Relaxed surfaces of CaGe2 (P-3m1)

Miller indices refer to the conventional cell with roughly a = 4.0 Å, c = 5.0 Å. A slab's termination, or an adsorbate's site, needn't be the most stable one. Unless it was free, the lattice is the bulk crystal's, which may come from another functional.

A (01-11) slab (6 Ca and 12 Ge atoms), relaxed in r2SCAN:
18
Lattice="4.0113 0 0 -2.0056 6.0492 0 0 0 29.5953" pbc="T T F"
Ge 2.006 2.087 7.364
Ca 2.006 5.825 7.728
Ge 0 3.461 7.872
Ge 0 4.201 10.364
Ca 2.006 1.945 10.474
Ge 2.006 5.694 10.746
Ge 0 0.215 13.212
Ca 0 3.993 13.36
Ge 2.006 1.712 13.552
Ge 2.006 2.213 16.043
Ca 2.006 5.981 16.236
Ge 0 3.71 16.383
Ge 0 4.281 18.849
Ca 2.006 1.98 19.121
Ge 2.006 5.773 19.231
Ge 0 0.464 21.724
Ca 0 4.15 21.867
Ge 2.006 1.839 22.231

A (11-22) slab (10 Ca and 20 Ge atoms), relaxed in r2SCAN:
30
Lattice="6.3731 0 0 0 6.9477 0 0 0 29.696" pbc="T T F"
Ge 2.333 4.629 7.875
Ge 2.419 2.248 8.009
Ca 5.424 3.505 8.064
Ge 0.399 1.128 9.009
Ca 3.912 6.933 9.322
Ge 1.046 5.761 9.68
Ge 5.425 4.644 10.74
Ca 2.586 3.456 10.945
Ge 6.197 2.28 11.268
Ge 4.111 1.158 12.161
Ca 1.331 6.944 12.491
Ge 4.912 5.82 12.895
Ge 2.846 4.628 13.746
Ca 0.047 3.457 14.028
Ge 3.642 2.309 14.383
Ge 1.591 1.165 15.314
Ca 5.187 0.016 15.668
Ge 2.387 5.794 15.95
Ge 0.321 4.601 16.801
Ca 3.903 3.478 17.205
Ge 1.122 2.316 17.535
Ge 5.41 1.194 18.428
Ca 2.648 0.017 18.751
Ge 6.181 5.778 18.956
Ge 4.187 4.66 20.016
Ca 1.321 3.489 20.374
Ge 4.834 2.346 20.687
Ca 6.182 6.917 21.632
Ge 2.814 1.226 21.687
Ge 2.9 5.792 21.821

A (10-11) slab (6 Ca and 12 Ge atoms), relaxed in r2SCAN:
18
Lattice="4.0113 0 0 2.0056 6.0492 0 0 0 30.7801" pbc="T T F"
Ge 2.006 1.563 7.6
Ca 4.011 4.225 8.34
Ge 4.011 1.096 8.991
Ge 2.006 5.069 10.419
Ca 2.006 2.051 11.07
Ge 4.011 5.188 11.947
Ge 4.011 2.978 13.169
Ca 4.011 0.085 13.994
Ge 2.006 3.161 14.709
Ge 2.006 1.022 16.071
Ca 4.011 4.099 16.786
Ge 4.011 1.205 17.611
Ge 2.006 5.045 18.833
Ca 2.006 2.133 19.71
Ge 4.011 5.164 20.361
Ge 4.011 3.088 21.789
Ca 2.006 6.008 22.44
Ge 2.006 2.62 23.18

A (01-12) slab (16 Ca and 32 Ge atoms), relaxed in r2SCAN:
48
Lattice="4.0113 0 0 0 17.0642 0 0 0 31.1508" pbc="T T F"
Ca 0 16.623 7.915
Ge 0 4.758 8.385
Ge 0 13.254 8.44
Ge 2.006 14.689 8.409
Ge 2.006 6.062 8.799
Ca 2.006 11.349 9.525
Ca 2.006 2.876 9.675
Ge 0 9.261 10.302
Ge 0 0.759 10.532
Ge 2.006 7.774 10.588
Ge 2.006 16.258 10.621
Ca 0 14.153 11.442
Ca 0 5.684 11.506
Ge 2.006 12.078 12.463
Ge 2.006 3.602 12.558
Ge 0 10.535 12.562
Ge 0 2.064 12.7
Ca 2.006 8.496 13.503
Ca 2.006 17.015 13.572
Ge 0 6.407 14.489
Ge 0 14.933 14.47
Ge 2.006 13.398 14.631
Ge 2.006 4.881 14.714
Ca 0 11.3 15.49
Ca 0 2.798 15.661
Ge 2.006 9.217 16.436
Ge 2.006 0.7 16.52
Ge 0 7.691 16.662
Ge 0 16.23 16.681
Ca 2.006 5.602 17.648
Ca 2.006 14.147 17.579
Ge 0 12.034 18.451
Ge 0 3.563 18.589
Ge 2.006 10.497 18.593
Ge 2.006 2.02 18.688
Ca 0 8.414 19.645
Ca 0 17.01 19.709
Ge 2.006 14.905 20.529
Ge 2.006 6.324 20.563
Ge 0 13.339 20.619
Ge 0 4.837 20.849
Ca 2.006 11.223 21.476
Ca 2.006 2.749 21.626
Ge 2.006 8.036 22.352
Ge 0 0.845 22.711
Ge 2.006 16.474 22.742
Ge 0 9.34 22.766
Ca 0 14.539 23.236
